Relaxed structures from a DFT study of the aqueous equilibrium [TiOF4]²⁻ + HF ⇌ [TiF5(OH)]²⁻

They can include metastable forms and fragments. Learned potentials proposed many of the starting structures.

A dissolved species (5 F, 1 H, 1 O and 1 Ti atoms, charge -2, singlet), relaxed in B3LYP-D4 in a continuum of water:
8
pbc="F F F"
Ti -0.244 0.175 -0.013
F 0.216 1.955 -0.412
F -0.173 0.574 1.841
F -0.636 -1.632 0.385
F -2.111 0.599 0.063
F -0.497 -0.173 -1.861
O 1.616 -0.283 -0.083
H 1.829 -1.214 0.08

A dissolved species with 12 outer waters (5 F, 25 H, 13 O and 1 Ti atoms, charge -2, singlet), relaxed in B3LYP-D4 in a continuum of water:
44
pbc="F F F"
Ti -0.714 1.519 -0.392
F -0.095 3.241 -0.631
F -0.713 1.753 1.558
F -1.501 -0.225 -0.083
F -2.527 2.192 -0.337
F -0.896 1.239 -2.242
O 1.003 0.82 -0.316
H 1.251 -0.03 0.114
O 4.079 -1.442 -0.502
H 3.264 -1.566 0.039
H 4.308 -2.33 -0.817
O 0.348 3.968 2.743
H 0.205 3.834 3.692
H -0.033 3.169 2.322
O -0.255 -2.395 -1.08
H 0.079 -1.994 -1.92
H -0.82 -1.682 -0.71
O 0.255 -0.571 2.887
H -0.63 -0.996 2.808
H 0.097 0.306 2.486
O 2.82 0.271 -2.285
H 3.358 -0.366 -1.756
H 2.181 0.628 -1.62
O 0.511 -0.932 -3.308
H -0.066 -0.185 -3.05
H 1.408 -0.609 -3.063
O 1.667 -1.677 0.8
H 0.999 -2.072 0.193
H 1.18 -1.39 1.612
O -1.539 -4.804 -1.392
H -1.078 -3.938 -1.271
H -1.154 -5.383 -0.718
O 4.299 2.273 -3.452
H 3.784 1.54 -3.034
H 4.823 1.84 -4.142
O -2.955 1.26 3.13
H -3.682 1.458 2.495
H -2.149 1.516 2.637
O -2.381 -1.345 2.273
H -2.145 -1.051 1.369
H -2.706 -0.513 2.688
O -4.751 1.787 1.057
H -5.161 0.965 0.749
H -3.968 1.916 0.469

A dissolved species with 12 outer waters (5 F, 25 H, 13 O and 1 Ti atoms, charge -2, singlet), relaxed in B3LYP-D4 in a continuum of water:
44
pbc="F F F"
Ti -0.419 -0.371 0.313
F -0.008 1.479 0.309
F -0.573 -0.316 2.203
F -0.851 -2.175 0.321
F -2.342 0.071 0.296
F -0.549 -0.331 -1.58
O 1.425 -0.758 0.32
H 1.71 -1.711 0.306
O 1.266 0.719 -3.3
H 2.034 0.704 -2.681
H 0.546 0.327 -2.759
O 1.25 -1.344 3.924
H 0.498 -0.999 3.395
H 2.02 -0.885 3.514
O 3.081 0.053 2.356
H 3.931 -0.372 2.168
H 2.505 -0.183 1.587
O 3.161 0.595 -1.29
H 3.902 -0.008 -1.454
H 2.554 0.094 -0.687
O 0.486 3.297 -3.62
H 0.821 2.364 -3.534
H 1.28 3.852 -3.595
O -0.94 3.464 -1.282
H -0.418 3.438 -2.123
H -0.537 2.779 -0.705
O -4.259 -1.694 0.849
H -5.096 -1.263 0.62
H -3.564 -1.023 0.648
O -3.722 -3.916 -0.718
H -3.952 -3.127 -0.171
H -4.572 -4.34 -0.905
O 2.246 -3.35 0.391
H 3.214 -3.382 0.364
H 2.005 -3.597 1.321
O -1.057 5.957 -0.137
H -1.018 5.059 -0.548
H -1.964 6.257 -0.293
O 1.423 -3.876 2.934
H 1.378 -2.973 3.348
H 2.041 -4.379 3.485
O -3.342 2.003 -1.372
H -2.552 2.584 -1.429
H -3.04 1.278 -0.786
